Relaxed point defects in ZrNb5C6 (C2/m)

Each is one defect in a periodic cell, named by the atoms that it adds and removes. Nearby atoms may have rearranged, and its site needn't be the most stable one. Unless it was free, the lattice is the bulk crystal's, which may come from another functional.

One interstitial He atom (C36HeNb30Zr6), relaxed in LDA with the lattice free:
73
Lattice="-6.3987 4.7392 -5.1671 -6.3924 -4.7356 -5.1715 -3.637 0.0072 10.3189" pbc="T T T"
Nb -10.965 -0.008 -7.763
C -10.065 -1.599 -6.487
C -12.758 0.001 -6.478
C -10.057 1.599 -6.486
Nb -6.518 -1.588 -5.219
Zr -9.147 0.011 -5.18
Nb -11.875 1.582 -5.167
Nb -6.397 1.592 -5.168
Nb -9.136 3.163 -5.157
Zr -6.399 4.733 -5.168
C -8.212 -1.595 -3.863
C -10.985 -0.003 -3.88
C -8.21 1.601 -3.855
C -5.474 3.137 -3.855
C -5.468 -3.139 -3.85
C -5.547 0.053 -3.849
Nb -7.301 -3.171 -2.589
Nb -10.025 -1.571 -2.601
Nb -12.773 -0.012 -2.6
Nb -7.306 0.025 -2.585
Nb -10.052 1.573 -2.587
Nb -4.575 1.579 -2.587
Nb -7.312 3.172 -2.593
Nb -4.56 -1.578 -2.464
C -9.138 -3.14 -1.333
C -11.873 -1.604 -1.342
C -6.402 -1.597 -1.324
C -14.585 0.002 -1.326
C -9.107 0.005 -1.316
C -3.63 0.004 -1.303
C -11.875 1.6 -1.333
C -6.405 1.607 -1.32
C -9.137 3.139 -1.328
Nb -13.645 1.455 -0.064
Nb -8.205 -1.572 -0.033
Zr -10.946 -0.011 -0.022
Zr -5.479 0.003 -0.001
Nb -8.218 1.573 -0.014
Nb -2.754 1.564 -0.016
Nb -10.945 3.161 -0.005
Nb -5.479 3.158 -0.012
Zr -8.216 4.738 -0.016
C -7.287 -3.144 1.296
C -10.026 -1.603 1.291
C -4.549 -1.601 1.311
C -12.792 0.006 1.277
C -7.326 0.003 1.286
C -1.844 0.005 1.296
C -10.024 1.602 1.295
C -4.552 1.604 1.308
C -7.287 3.136 1.297
Nb -9.122 -3.165 2.536
Nb -9.128 -0.001 2.545
Nb -11.881 -1.557 2.552
Nb -6.389 -1.571 2.55
Nb -3.649 0.001 2.57
Nb -11.834 1.574 2.574
Nb -6.384 1.571 2.566
Nb -9.109 3.184 2.576
C -8.23 -1.603 3.719
C -10.959 -3.133 3.826
C -10.923 0.006 3.849
C -8.22 1.596 3.833
C -10.958 3.143 3.837
C -5.446 -0.003 3.853
Zr -7.276 0.042 5.137
Nb -4.554 1.582 5.148
Nb -7.299 3.156 5.151
He -8.092 -1.469 5.701
C -3.668 -0.004 6.443
C -6.275 -1.599 6.509
C -6.371 1.597 6.46
Nb -5.444 0.01 7.747
